Relaxed structures from a DFT study of an adlayer of NO on Al/Ir-terminated IrAl(110)

They can include metastable forms and reference structures, such as a clean host or a free molecule. Learned potentials proposed many of the starting structures, and made any amorphous part.

A slab (Al32Ir32N8O8), relaxed in rev-vdW-DF2 with the first 32 atoms held:
80
Lattice="10.4141 0 0 -3.4714 9.8185 0 0 0 22.5" pbc="T T F"
Ir 0.868 1.227 6
Al 3.471 1.227 6
Ir 6.075 1.227 6
Al 8.678 1.227 6
Al 0 3.682 6
Ir 2.603 3.682 6
Al 5.207 3.682 6
Ir 7.81 3.682 6
Ir -0.868 6.136 6
Al 1.736 6.136 6
Ir 4.339 6.136 6
Al 6.943 6.136 6
Al -1.736 8.591 6
Ir 0.868 8.591 6
Al 3.471 8.591 6
Ir 6.075 8.591 6
Al 0 0 8.126
Ir 2.603 0 8.126
Al 5.207 0 8.126
Ir 7.81 0 8.126
Ir -0.868 2.455 8.126
Al 1.736 2.455 8.126
Ir 4.339 2.455 8.126
Al 6.943 2.455 8.126
Al -1.736 4.909 8.126
Ir 0.868 4.909 8.126
Al 3.471 4.909 8.126
Ir 6.075 4.909 8.126
Ir -2.603 7.364 8.126
Al 0 7.364 8.126
Ir 2.603 7.364 8.126
Al 5.207 7.364 8.126
Ir 0.856 1.211 10.242
Al 3.455 1.212 10.217
Al 8.689 1.24 10.239
Al -0.007 3.678 10.226
Al 5.216 3.702 10.217
Ir 7.82 3.697 10.243
Al 1.737 6.145 10.226
Ir 4.351 6.153 10.243
Ir 0.856 8.578 10.243
Al 3.462 8.577 10.239
Ir 6.077 1.226 10.253
Ir 2.599 3.685 10.259
Ir -0.872 6.139 10.295
Al 6.937 6.129 10.252
Al -1.73 8.599 10.252
Ir 6.082 8.586 10.292
Ir 2.677 0.012 12.289
Ir -0.814 2.444 12.273
Ir 6.088 4.836 12.289
Ir 2.632 7.317 12.273
Al 5.279 0.009 12.366
Al 6.958 2.385 12.367
Al 1.738 2.455 12.371
Ir 4.323 2.468 12.404
Al 3.471 4.908 12.371
Al 8.673 4.884 12.377
Al 5.28 7.33 12.383
Al 0.021 7.377 12.377
Al -3.415 9.76 12.382
Ir 7.776 0.025 12.475
Ir 0.925 4.869 12.491
Ir -2.56 7.332 12.576
N 0.1 1.234 13.743
N 7.016 3.644 13.748
N 4.076 6.859 13.744
N 0.64 9.354 13.747
O 1.586 1.394 13.834
O 8.502 3.816 13.836
O 4.42 5.405 13.836
O 0.973 7.895 13.835
N 4.319 2.469 14.219
N 0.878 4.901 14.297
N 4.346 9.812 14.286
N -2.547 7.321 14.38
O 7.749 0.041 15.437
O 4.261 2.516 15.369
O 0.876 4.896 15.452
O -2.542 7.315 15.538

A slab (Al32Ir32N8O8), relaxed in rev-vdW-DF2 with the first 32 atoms held:
80
Lattice="10.4141 0 0 -3.4714 9.8185 0 0 0 22.5" pbc="T T F"
Ir 0.868 1.227 6
Al 3.471 1.227 6
Ir 6.075 1.227 6
Al 8.678 1.227 6
Al 0 3.682 6
Ir 2.603 3.682 6
Al 5.207 3.682 6
Ir 7.81 3.682 6
Ir -0.868 6.136 6
Al 1.736 6.136 6
Ir 4.339 6.136 6
Al 6.943 6.136 6
Al -1.736 8.591 6
Ir 0.868 8.591 6
Al 3.471 8.591 6
Ir 6.075 8.591 6
Al 0 0 8.126
Ir 2.603 0 8.126
Al 5.207 0 8.126
Ir 7.81 0 8.126
Ir -0.868 2.455 8.126
Al 1.736 2.455 8.126
Ir 4.339 2.455 8.126
Al 6.943 2.455 8.126
Al -1.736 4.909 8.126
Ir 0.868 4.909 8.126
Al 3.471 4.909 8.126
Ir 6.075 4.909 8.126
Ir -2.603 7.364 8.126
Al 0 7.364 8.126
Ir 2.603 7.364 8.126
Al 5.207 7.364 8.126
Ir 0.857 1.213 10.245
Al 3.459 1.214 10.22
Al 8.689 1.24 10.248
Al -0.014 3.673 10.232
Ir 2.614 3.676 10.239
Al 5.219 3.702 10.238
Ir 7.807 3.68 10.247
Al 1.746 6.15 10.229
Al 6.936 6.134 10.228
Ir 4.348 6.153 10.246
Ir 0.867 8.59 10.239
Al 3.462 8.579 10.248
Ir 6.079 1.221 10.268
Ir -0.88 6.149 10.264
Al -1.729 8.605 10.252
Ir 6.076 8.589 10.291
Ir 2.689 0.029 12.288
Ir -0.826 2.428 12.294
Ir 6.142 4.914 12.281
Ir 2.609 7.288 12.292
Al 6.943 2.412 12.378
Al 1.725 2.476 12.372
Ir 4.328 2.489 12.432
Ir 0.847 4.844 12.381
Al 3.476 4.831 12.369
Al -1.707 4.875 12.395
Al -0.023 7.373 12.354
Al 5.182 7.355 12.374
Al -3.401 9.758 12.385
Al 1.84 9.783 12.366
Ir 7.826 0.018 12.515
Ir -2.559 7.325 12.53
N 3.535 6.097 13.749
N 0.65 9.341 13.739
N 0.127 1.226 13.754
O 1.614 1.394 13.825
N 7.041 3.689 13.751
O 5.017 6.284 13.834
O 0.962 7.865 13.794
O 8.516 3.801 13.858
N 4.343 2.467 14.248
N 0.88 4.967 14.241
N -2.544 7.372 14.336
N 4.378 9.799 14.323
O 0.56 4.642 15.309
O 4.371 2.615 15.392
O -2.468 7.453 15.488
O 4.346 9.793 15.479

A slab (Al32Ir32N8O8), relaxed in rev-vdW-DF2 with the first 32 atoms held:
80
Lattice="10.4141 0 0 -3.4714 9.8185 0 0 0 22.5" pbc="T T F"
Ir 0.868 1.227 6
Al 3.471 1.227 6
Ir 6.075 1.227 6
Al 8.678 1.227 6
Al 0 3.682 6
Ir 2.603 3.682 6
Al 5.207 3.682 6
Ir 7.81 3.682 6
Ir -0.868 6.136 6
Al 1.736 6.136 6
Ir 4.339 6.136 6
Al 6.943 6.136 6
Al -1.736 8.591 6
Ir 0.868 8.591 6
Al 3.471 8.591 6
Ir 6.075 8.591 6
Al 0 0 8.126
Ir 2.603 0 8.126
Al 5.207 0 8.126
Ir 7.81 0 8.126
Ir -0.868 2.455 8.126
Al 1.736 2.455 8.126
Ir 4.339 2.455 8.126
Al 6.943 2.455 8.126
Al -1.736 4.909 8.126
Ir 0.868 4.909 8.126
Al 3.471 4.909 8.126
Ir 6.075 4.909 8.126
Ir -2.603 7.364 8.126
Al 0 7.364 8.126
Ir 2.603 7.364 8.126
Al 5.207 7.364 8.126
Ir 0.851 1.212 10.246
Al 3.462 1.206 10.216
Ir 6.065 1.238 10.231
Al 8.681 1.228 10.245
Al -0.004 3.672 10.235
Ir 2.602 3.682 10.249
Al 5.222 3.696 10.215
Ir 7.83 3.69 10.241
Al 6.934 6.124 10.247
Al -1.72 8.597 10.249
Ir 0.867 8.58 10.249
Ir -0.874 6.134 10.281
Ir 4.35 6.147 10.254
Al 1.755 6.166 10.264
Al 3.46 8.565 10.275
Ir 6.105 8.575 10.267
Ir 2.596 0.072 12.284
Ir -0.86 2.458 12.283
Ir 6.101 4.826 12.281
Al 6.949 2.316 12.387
Al 1.75 2.533 12.376
Ir 4.344 2.451 12.406
Al 3.479 4.906 12.351
Al 8.671 4.919 12.361
Al 5.255 7.344 12.383
Al -0.055 7.389 12.353
Ir 2.598 7.353 12.403
Al 1.777 9.805 12.374
Ir 4.292 9.772 12.385
Al 6.945 9.792 12.369
Ir 0.93 4.892 12.469
Ir 7.81 7.352 12.577
N 1.656 1.257 13.736
N 7.029 3.633 13.71
O 0.157 1.112 13.779
O 8.536 3.783 13.774
N 4.062 6.843 13.766
N 1.101 7.873 13.754
O 0.802 9.31 13.833
O 4.336 5.424 13.873
N 4.348 2.45 14.218
N 0.895 4.935 14.28
N 4.486 9.793 14.305
N -2.591 7.381 14.381
O 4.201 9.143 15.236
O 4.356 2.458 15.371
O 0.987 4.995 15.432
O -2.588 7.403 15.538

A slab (Al32Ir32N9O9), relaxed in rev-vdW-DF2 with the first 32 atoms held:
82
Lattice="10.4141 0 0 -3.4714 9.8185 0 0 0 22.5" pbc="T T F"
Ir 0.868 1.227 6
Al 3.471 1.227 6
Ir 6.075 1.227 6
Al 8.678 1.227 6
Al 0 3.682 6
Ir 2.603 3.682 6
Al 5.207 3.682 6
Ir 7.81 3.682 6
Ir -0.868 6.136 6
Al 1.736 6.136 6
Ir 4.339 6.136 6
Al 6.943 6.136 6
Al -1.736 8.591 6
Ir 0.868 8.591 6
Al 3.471 8.591 6
Ir 6.075 8.591 6
Al 0 0 8.126
Ir 2.603 0 8.126
Al 5.207 0 8.126
Ir 7.81 0 8.126
Ir -0.868 2.455 8.126
Al 1.736 2.455 8.126
Ir 4.339 2.455 8.126
Al 6.943 2.455 8.126
Al -1.736 4.909 8.126
Ir 0.868 4.909 8.126
Al 3.471 4.909 8.126
Ir 6.075 4.909 8.126
Ir -2.603 7.364 8.126
Al 0 7.364 8.126
Ir 2.603 7.364 8.126
Al 5.207 7.364 8.126
Ir 0.887 1.215 10.25
Al 3.462 1.194 10.248
Al 8.685 1.236 10.224
Al 0.026 3.678 10.213
Al 5.22 3.696 10.219
Ir 7.818 3.693 10.23
Al 1.75 6.134 10.245
Ir 4.332 6.144 10.228
Al 6.948 6.145 10.242
Ir 0.877 8.566 10.223
Al 3.466 8.593 10.225
Ir 6.071 1.24 10.262
Ir 2.623 3.651 10.284
Ir -0.842 6.098 10.29
Al -1.752 8.554 10.271
Ir 6.07 8.628 10.275
Al 5.214 0.017 12.344
Ir -0.787 2.464 12.252
Al 3.489 4.911 12.344
Ir 6.07 4.885 12.27
Ir 2.689 7.381 12.28
Al 5.298 7.413 12.345
Ir -0.853 9.697 12.285
Ir 7.81 0.1 12.437
Al 7.061 2.493 12.407
Al 0.062 7.205 12.385
Al 1.851 2.316 12.489
Ir 4.434 2.441 12.476
Ir 0.986 4.831 12.505
Al 8.724 4.764 12.464
Ir 7.793 7.247 12.458
Al 0.046 0.029 12.593
N 4.121 6.914 13.71
N 0.092 8.581 13.673
N 0.039 1.605 13.824
N 7.296 3.916 13.764
O 4.477 5.455 13.774
O 1.546 8.796 13.82
N -1.69 6.048 13.909
N 7.034 8.436 13.919
O 1.288 2.007 14.222
N 7.773 0.021 14.262
N 4.37 2.422 14.286
N 1.086 4.908 14.308
O 7.073 4.103 14.968
O -1.939 6.044 15.089
O 7.028 8.256 15.11
O 7.881 0.224 15.394
O 4.281 2.361 15.437
O 1.245 5.024 15.446

A slab (Al32Ir32N9O9), relaxed in rev-vdW-DF2 with the first 32 atoms held:
82
Lattice="10.4141 0 0 -3.4714 9.8185 0 0 0 22.5" pbc="T T F"
Ir 0.868 1.227 6
Al 3.471 1.227 6
Ir 6.075 1.227 6
Al 8.678 1.227 6
Al 0 3.682 6
Ir 2.603 3.682 6
Al 5.207 3.682 6
Ir 7.81 3.682 6
Ir -0.868 6.136 6
Al 1.736 6.136 6
Ir 4.339 6.136 6
Al 6.943 6.136 6
Al -1.736 8.591 6
Ir 0.868 8.591 6
Al 3.471 8.591 6
Ir 6.075 8.591 6
Al 0 0 8.126
Ir 2.603 0 8.126
Al 5.207 0 8.126
Ir 7.81 0 8.126
Ir -0.868 2.455 8.126
Al 1.736 2.455 8.126
Ir 4.339 2.455 8.126
Al 6.943 2.455 8.126
Al -1.736 4.909 8.126
Ir 0.868 4.909 8.126
Al 3.471 4.909 8.126
Ir 6.075 4.909 8.126
Ir -2.603 7.364 8.126
Al 0 7.364 8.126
Ir 2.603 7.364 8.126
Al 5.207 7.364 8.126
Al 3.451 1.196 10.245
Al 8.684 1.238 10.236
Al 0.016 3.674 10.217
Al 5.213 3.699 10.231
Ir 7.8 3.69 10.228
Al 1.755 6.14 10.244
Ir 4.346 6.137 10.243
Ir 0.877 8.573 10.217
Al 3.469 8.592 10.227
Ir 0.875 1.222 10.257
Ir 6.057 1.246 10.254
Ir 2.613 3.663 10.282
Ir -0.852 6.106 10.278
Al 6.946 6.146 10.256
Al -1.746 8.571 10.255
Ir 6.087 8.614 10.272
Al 5.207 0.037 12.331
Ir -0.824 2.501 12.284
Ir 6.06 4.863 12.336
Al 0.083 7.237 12.339
Ir 2.687 7.395 12.283
Ir -0.88 9.702 12.285
Ir 7.828 0.088 12.38
Al 7.069 2.453 12.43
Al 8.715 4.797 12.374
Al 3.457 4.926 12.354
Al 5.299 7.421 12.356
Al 1.828 2.337 12.468
Ir 4.408 2.468 12.456
Ir 0.949 4.849 12.505
Ir 7.797 7.301 12.489
Al 0.004 0.071 12.588
N 4.118 6.927 13.722
N 0.087 8.573 13.665
O 4.448 5.463 13.788
O 1.557 8.79 13.787
N -0.005 1.66 13.866
N 6.939 3.728 13.876
N -1.856 6.001 13.863
N 7.155 8.551 13.964
O 1.272 1.995 14.205
N 4.335 2.396 14.269
N 1.042 4.949 14.307
N 4.3 9.768 14.256
O 6.848 3.997 15.054
O -1.927 6.048 15.063
O 7.229 8.389 15.151
O 8.095 0.338 15.303
O 4.36 2.46 15.424
O 1.178 5.048 15.45

A slab (Al32Ir32N9O9), relaxed in rev-vdW-DF2 with the first 32 atoms held:
82
Lattice="10.4141 0 0 -3.4714 9.8185 0 0 0 22.5" pbc="T T F"
Ir 0.868 1.227 6
Al 3.471 1.227 6
Ir 6.075 1.227 6
Al 8.678 1.227 6
Al 0 3.682 6
Ir 2.603 3.682 6
Al 5.207 3.682 6
Ir 7.81 3.682 6
Ir -0.868 6.136 6
Al 1.736 6.136 6
Ir 4.339 6.136 6
Al 6.943 6.136 6
Al -1.736 8.591 6
Ir 0.868 8.591 6
Al 3.471 8.591 6
Ir 6.075 8.591 6
Al 0 0 8.126
Ir 2.603 0 8.126
Al 5.207 0 8.126
Ir 7.81 0 8.126
Ir -0.868 2.455 8.126
Al 1.736 2.455 8.126
Ir 4.339 2.455 8.126
Al 6.943 2.455 8.126
Al -1.736 4.909 8.126
Ir 0.868 4.909 8.126
Al 3.471 4.909 8.126
Ir 6.075 4.909 8.126
Ir -2.603 7.364 8.126
Al 0 7.364 8.126
Ir 2.603 7.364 8.126
Al 5.207 7.364 8.126
Ir 0.851 1.214 10.239
Al 3.457 1.225 10.21
Al 8.684 1.224 10.242
Al 0.008 3.678 10.249
Ir 2.606 3.659 10.249
Al 5.217 3.699 10.231
Ir 7.797 3.679 10.221
Al 1.743 6.147 10.244
Al 6.937 6.123 10.233
Ir 4.339 6.176 10.249
Al -1.741 8.575 10.242
Al 3.474 8.597 10.246
Ir 6.066 8.609 10.236
Ir 6.047 1.226 10.277
Ir -0.824 6.132 10.259
Ir 0.909 8.568 10.286
Ir -0.82 9.813 12.23
Ir -0.858 2.436 12.257
Al 6.933 2.417 12.338
Al -1.709 4.906 12.286
Al 3.506 4.917 12.263
Ir 7.773 7.365 12.321
Ir 6.077 4.92 12.363
Ir 0.974 4.98 12.434
Ir 4.289 9.78 12.432
Al 5.239 0.014 12.469
Al 1.72 2.382 12.485
Ir 4.292 2.531 12.47
Ir 2.691 7.308 12.482
Al 5.277 7.43 12.458
Al -3.408 9.743 12.531
Al 0.007 7.335 12.699
N 7.068 3.646 13.75
O 8.542 3.831 13.749
N 0.002 1.404 13.782
N 0.061 9.002 13.786
N 5.48 6.188 13.939
N -1.545 6.903 13.927
O 1.208 1.939 14.199
O 1.242 9.553 14.214
N 7.884 0.257 14.277
N 4.31 2.527 14.281
N 0.831 4.711 14.275
N 2.725 7.306 14.293
O 5.633 5.979 15.113
O -1.89 6.657 15.053
O 7.596 0.08 15.393
O 4.307 2.663 15.427
O 1.017 4.969 15.399
O 2.795 7.221 15.447

A slab (Al32Ir32N9O9), relaxed in rev-vdW-DF2 with the first 32 atoms held:
82
Lattice="10.4141 0 0 -3.4714 9.8185 0 0 0 22.5" pbc="T T F"
Ir 0.868 1.227 6
Al 3.471 1.227 6
Ir 6.075 1.227 6
Al 8.678 1.227 6
Al 0 3.682 6
Ir 2.603 3.682 6
Al 5.207 3.682 6
Ir 7.81 3.682 6
Ir -0.868 6.136 6
Al 1.736 6.136 6
Ir 4.339 6.136 6
Al 6.943 6.136 6
Al -1.736 8.591 6
Ir 0.868 8.591 6
Al 3.471 8.591 6
Ir 6.075 8.591 6
Al 0 0 8.126
Ir 2.603 0 8.126
Al 5.207 0 8.126
Ir 7.81 0 8.126
Ir -0.868 2.455 8.126
Al 1.736 2.455 8.126
Ir 4.339 2.455 8.126
Al 6.943 2.455 8.126
Al -1.736 4.909 8.126
Ir 0.868 4.909 8.126
Al 3.471 4.909 8.126
Ir 6.075 4.909 8.126
Ir -2.603 7.364 8.126
Al 0 7.364 8.126
Ir 2.603 7.364 8.126
Al 5.207 7.364 8.126
Ir 0.848 1.226 10.225
Al 3.459 1.224 10.224
Al -0.005 3.684 10.246
Ir 2.595 3.682 10.218
Al 5.229 3.688 10.24
Ir 7.811 3.682 10.243
Al 1.742 6.147 10.239
Ir 4.349 6.165 10.25
Al -1.73 8.597 10.25
Al 3.46 8.588 10.237
Ir 6.07 8.595 10.248
Ir 6.064 1.203 10.271
Al 8.681 1.235 10.262
Ir -0.844 6.14 10.253
Al 6.945 6.115 10.269
Ir 0.882 8.572 10.302
Ir 2.596 0.035 12.255
Ir -0.813 2.45 12.271
Al 1.74 2.498 12.338
Al 3.52 4.89 12.276
Al 6.944 2.395 12.359
Ir 4.353 2.537 12.394
Al -1.695 4.912 12.353
Ir 6.105 4.88 12.392
Ir 7.823 7.296 12.404
Al 5.245 7.359 12.415
Al 6.917 9.726 12.363
Al 5.169 0.005 12.505
Ir 0.981 4.986 12.46
Ir 2.687 7.276 12.46
Al 0.023 7.369 12.469
Ir 4.241 9.73 12.46
N 0.087 1.231 13.697
O 1.563 1.373 13.767
N 7.105 3.612 13.787
O 8.579 3.791 13.789
N 0.007 8.802 13.774
N 5.405 6.114 13.902
O 1.169 9.423 14.221
N 7.832 0.163 14.283
N 4.365 2.384 14.257
N 0.818 4.724 14.298
N 2.69 7.294 14.276
N -2.318 7.427 14.311
O 5.502 5.935 15.094
O 4.725 2.722 15.309
O 7.901 6.863 15.318
O 7.63 0.066 15.424
O 1.031 4.964 15.424
O 2.732 7.145 15.425

A slab (Al32Ir32N10O10), relaxed in rev-vdW-DF2 with the first 32 atoms held:
84
Lattice="10.4141 0 0 -3.4714 9.8185 0 0 0 22.5" pbc="T T F"
Ir 0.868 1.227 6
Al 3.471 1.227 6
Ir 6.075 1.227 6
Al 8.678 1.227 6
Al 0 3.682 6
Ir 2.603 3.682 6
Al 5.207 3.682 6
Ir 7.81 3.682 6
Ir -0.868 6.136 6
Al 1.736 6.136 6
Ir 4.339 6.136 6
Al 6.943 6.136 6
Al -1.736 8.591 6
Ir 0.868 8.591 6
Al 3.471 8.591 6
Ir 6.075 8.591 6
Al 0 0 8.126
Ir 2.603 0 8.126
Al 5.207 0 8.126
Ir 7.81 0 8.126
Ir -0.868 2.455 8.126
Al 1.736 2.455 8.126
Ir 4.339 2.455 8.126
Al 6.943 2.455 8.126
Al -1.736 4.909 8.126
Ir 0.868 4.909 8.126
Al 3.471 4.909 8.126
Ir 6.075 4.909 8.126
Ir -2.603 7.364 8.126
Al 0 7.364 8.126
Ir 2.603 7.364 8.126
Al 5.207 7.364 8.126
Al 8.649 1.193 10.237
Ir 2.569 3.73 10.245
Al 6.966 6.116 10.237
Ir 4.32 6.162 10.236
Al -1.742 8.572 10.244
Al 3.455 8.599 10.217
Ir 6.102 8.558 10.229
Ir 0.866 1.197 10.256
Al 3.447 1.276 10.252
Ir 6.031 1.277 10.264
Ir 7.857 3.639 10.304
Al -0.013 3.665 10.286
Al 5.195 3.692 10.266
Ir -0.84 6.107 10.253
Al 1.752 6.19 10.281
Ir 0.833 8.642 10.252
Al 1.614 2.526 12.283
Ir 6.111 4.896 12.264
Al 0.005 7.405 12.307
Al 5.217 7.355 12.312
Ir 4.263 9.75 12.28
Al 5.128 0.14 12.369
Al -1.656 4.828 12.422
Al 3.499 5.066 12.404
Ir -2.45 7.326 12.437
Al 6.916 9.623 12.413
Ir 2.562 0.036 12.537
Ir 9.547 2.12 12.473
Al 6.874 2.401 12.522
Ir 4.081 2.547 12.486
Ir 0.97 5.051 12.517
Ir 2.46 7.54 12.52
N 4.772 5.968 13.65
N 6.404 0.842 13.699
N 5.566 8.905 13.699
N 6.953 3.894 13.795
O 8.199 4.354 14.122
N 2.542 0.081 14.347
N 9.501 2.055 14.311
N 4.158 2.839 14.331
N 0.807 4.888 14.338
N 7.9 7.039 14.299
N 2.489 7.674 14.386
O 6.518 0.679 14.935
O 4.969 6.037 14.881
O 5.341 8.757 14.907
O -2.013 7.208 15.344
O 9.311 1.638 15.379
O 3.67 2.792 15.395
O 1.959 7.562 15.421
O 2.504 0.156 15.509
O 0.871 5.134 15.481

A slab (Al32Ir32N10O10), relaxed in rev-vdW-DF2 with the first 32 atoms held:
84
Lattice="10.4141 0 0 -3.4714 9.8185 0 0 0 22.5" pbc="T T F"
Ir 0.868 1.227 6
Al 3.471 1.227 6
Ir 6.075 1.227 6
Al 8.678 1.227 6
Al 0 3.682 6
Ir 2.603 3.682 6
Al 5.207 3.682 6
Ir 7.81 3.682 6
Ir -0.868 6.136 6
Al 1.736 6.136 6
Ir 4.339 6.136 6
Al 6.943 6.136 6
Al -1.736 8.591 6
Ir 0.868 8.591 6
Al 3.471 8.591 6
Ir 6.075 8.591 6
Al 0 0 8.126
Ir 2.603 0 8.126
Al 5.207 0 8.126
Ir 7.81 0 8.126
Ir -0.868 2.455 8.126
Al 1.736 2.455 8.126
Ir 4.339 2.455 8.126
Al 6.943 2.455 8.126
Al -1.736 4.909 8.126
Ir 0.868 4.909 8.126
Al 3.471 4.909 8.126
Ir 6.075 4.909 8.126
Ir -2.603 7.364 8.126
Al 0 7.364 8.126
Ir 2.603 7.364 8.126
Al 5.207 7.364 8.126
Al 3.459 1.208 10.221
Ir 6.116 1.204 10.212
Al 8.692 1.244 10.233
Al 5.205 3.706 10.235
Ir 7.788 3.681 10.231
Ir -0.886 6.123 10.232
Ir 0.841 8.597 10.171
Al 3.468 8.58 10.221
Ir 0.886 1.234 10.299
Al 0.016 3.67 10.255
Ir 2.623 3.672 10.291
Al 1.754 6.123 10.252
Ir 4.356 6.138 10.291
Al 6.943 6.165 10.258
Al -1.755 8.58 10.263
Ir 6.064 8.62 10.325
Ir 4.459 2.335 12.237
Al -1.682 4.877 12.324
Al 0.062 7.351 12.307
Ir 2.537 7.44 12.291
Al 1.729 9.776 12.304
Al 0.035 0.071 12.447
Ir 9.477 2.45 12.37
Al 6.88 2.489 12.399
Ir 0.892 4.973 12.377
Ir 6.116 4.973 12.377
Ir -0.823 9.672 12.416
Ir 7.781 0.055 12.462
Al 1.778 2.443 12.523
Ir -2.583 7.359 12.5
Al 5.212 7.385 12.484
Al 3.458 4.922 12.699
N 3.211 3.216 13.642
N 0.446 1.686 13.753
N 3.429 6.552 13.808
N 8.11 2.857 13.863
N -1.81 6.053 13.858
N 7.062 8.611 13.914
N 5.976 4.744 14.235
O 4.609 7.115 14.214
N 7.785 0.067 14.278
O 4.14 2.56 14.346
N 0.9 4.815 14.297
N -0.598 9.785 14.289
O 0.324 1.761 14.987
O 8.348 3.01 15.038
O -1.82 6.129 15.062
O 7.148 8.522 15.112
O 1.471 5.235 15.228
O 6.211 5.04 15.334
O -0.709 9.24 15.319
O 7.842 0.217 15.422

A slab (Al32Ir32N10O10), relaxed in rev-vdW-DF2 with the first 32 atoms held:
84
Lattice="10.4141 0 0 -3.4714 9.8185 0 0 0 22.5" pbc="T T F"
Ir 0.868 1.227 6
Al 3.471 1.227 6
Ir 6.075 1.227 6
Al 8.678 1.227 6
Al 0 3.682 6
Ir 2.603 3.682 6
Al 5.207 3.682 6
Ir 7.81 3.682 6
Ir -0.868 6.136 6
Al 1.736 6.136 6
Ir 4.339 6.136 6
Al 6.943 6.136 6
Al -1.736 8.591 6
Ir 0.868 8.591 6
Al 3.471 8.591 6
Ir 6.075 8.591 6
Al 0 0 8.126
Ir 2.603 0 8.126
Al 5.207 0 8.126
Ir 7.81 0 8.126
Ir -0.868 2.455 8.126
Al 1.736 2.455 8.126
Ir 4.339 2.455 8.126
Al 6.943 2.455 8.126
Al -1.736 4.909 8.126
Ir 0.868 4.909 8.126
Al 3.471 4.909 8.126
Ir 6.075 4.909 8.126
Ir -2.603 7.364 8.126
Al 0 7.364 8.126
Ir 2.603 7.364 8.126
Al 5.207 7.364 8.126
Al 8.634 1.191 10.227
Al 3.438 1.252 10.242
Al 5.2 3.695 10.235
Al 6.966 6.12 10.225
Ir 4.324 6.158 10.23
Al -1.733 8.585 10.242
Ir 0.868 8.604 10.216
Al 3.459 8.598 10.206
Ir 6.113 8.56 10.231
Ir 0.832 1.249 10.251
Ir 6.017 1.271 10.287
Al -0.014 3.676 10.296
Ir 2.573 3.714 10.28
Ir 7.844 3.65 10.293
Ir -0.848 6.121 10.291
Al 1.749 6.175 10.271
Ir 2.638 0.022 12.321
Ir 6.109 4.904 12.257
Al 5.233 7.357 12.306
Ir 4.254 9.73 12.285
Al 5.106 0.091 12.443
Ir 9.46 2.156 12.426
Al 1.604 2.524 12.402
Al -1.649 4.814 12.442
Al 3.502 5.074 12.404
Al 0.023 7.494 12.371
Al 6.954 9.663 12.361
Al 6.87 2.406 12.543
Ir 4.198 2.622 12.48
Ir 0.966 5.058 12.53
Ir -2.464 7.288 12.505
Ir 2.501 7.511 12.487
N 6.449 0.826 13.72
N 4.724 6.029 13.672
N 5.621 8.953 13.668
N 1.833 1.141 13.807
N 6.952 3.921 13.799
O 8.185 4.398 14.149
N 9.39 2.098 14.28
N 4.198 2.828 14.3
N 0.786 4.91 14.341
N -2.46 7.195 14.337
N 2.452 7.646 14.363
O 4.893 6.122 14.903
O 5.446 8.787 14.88
O 6.578 0.684 14.956
O 1.687 0.917 14.993
O 9.063 1.683 15.314
O 1.809 7.719 15.336
O 3.953 3.202 15.371
O -2.043 7.181 15.418
O 0.8 5.084 15.496

A slab (Al32Ir32N10O10), relaxed in rev-vdW-DF2 with the first 32 atoms held:
84
Lattice="10.4141 0 0 -3.4714 9.8185 0 0 0 22.5" pbc="T T F"
Ir 0.868 1.227 6
Al 3.471 1.227 6
Ir 6.075 1.227 6
Al 8.678 1.227 6
Al 0 3.682 6
Ir 2.603 3.682 6
Al 5.207 3.682 6
Ir 7.81 3.682 6
Ir -0.868 6.136 6
Al 1.736 6.136 6
Ir 4.339 6.136 6
Al 6.943 6.136 6
Al -1.736 8.591 6
Ir 0.868 8.591 6
Al 3.471 8.591 6
Ir 6.075 8.591 6
Al 0 0 8.126
Ir 2.603 0 8.126
Al 5.207 0 8.126
Ir 7.81 0 8.126
Ir -0.868 2.455 8.126
Al 1.736 2.455 8.126
Ir 4.339 2.455 8.126
Al 6.943 2.455 8.126
Al -1.736 4.909 8.126
Ir 0.868 4.909 8.126
Al 3.471 4.909 8.126
Ir 6.075 4.909 8.126
Ir -2.603 7.364 8.126
Al 0 7.364 8.126
Ir 2.603 7.364 8.126
Al 5.207 7.364 8.126
Al 8.661 1.202 10.223
Al 3.466 1.264 10.217
Al -0.016 3.647 10.24
Al 5.186 3.712 10.24
Al 6.943 6.126 10.234
Al -1.735 8.562 10.219
Ir 0.893 8.589 10.209
Al 3.48 8.624 10.232
Ir 0.865 1.213 10.263
Ir 6.031 1.281 10.267
Ir 2.562 3.704 10.281
Ir 7.826 3.662 10.273
Ir -0.855 6.098 10.272
Al 1.737 6.151 10.261
Ir 4.3 6.182 10.252
Ir 6.125 8.575 10.286
Ir -0.764 9.758 12.229
Ir 7.772 0.003 12.314
Ir 6.056 4.919 12.274
Al 0.054 7.367 12.283
Al 5.136 0.155 12.398
Ir 9.482 2.31 12.386
Al 3.421 5.095 12.39
Al 5.229 7.379 12.361
Al 1.672 2.377 12.459
Al 6.854 2.441 12.503
Ir 4.19 2.669 12.478
Ir 0.813 4.773 12.507
Al 8.66 4.828 12.497
Ir -2.46 7.28 12.483
Ir 2.537 7.613 12.469
Al 6.966 9.71 12.59
N 1.431 0.805 13.655
N 6.415 0.819 13.716
N 4.673 5.983 13.69
N 5.564 8.899 13.731
N 6.917 3.895 13.799
N 9.446 2.185 14.21
O 8.103 4.433 14.226
O 2.414 0.192 14.341
N 4.123 2.739 14.312
N 0.831 4.859 14.328
N -2.396 7.25 14.302
N 2.408 7.727 14.322
O 4.822 6.037 14.923
O 5.333 8.766 14.949
O 6.553 0.813 14.956
O 9.393 1.854 15.318
O 2.245 8.275 15.339
O 3.955 3.18 15.373
O -2.097 7.218 15.419
O 0.718 4.714 15.481
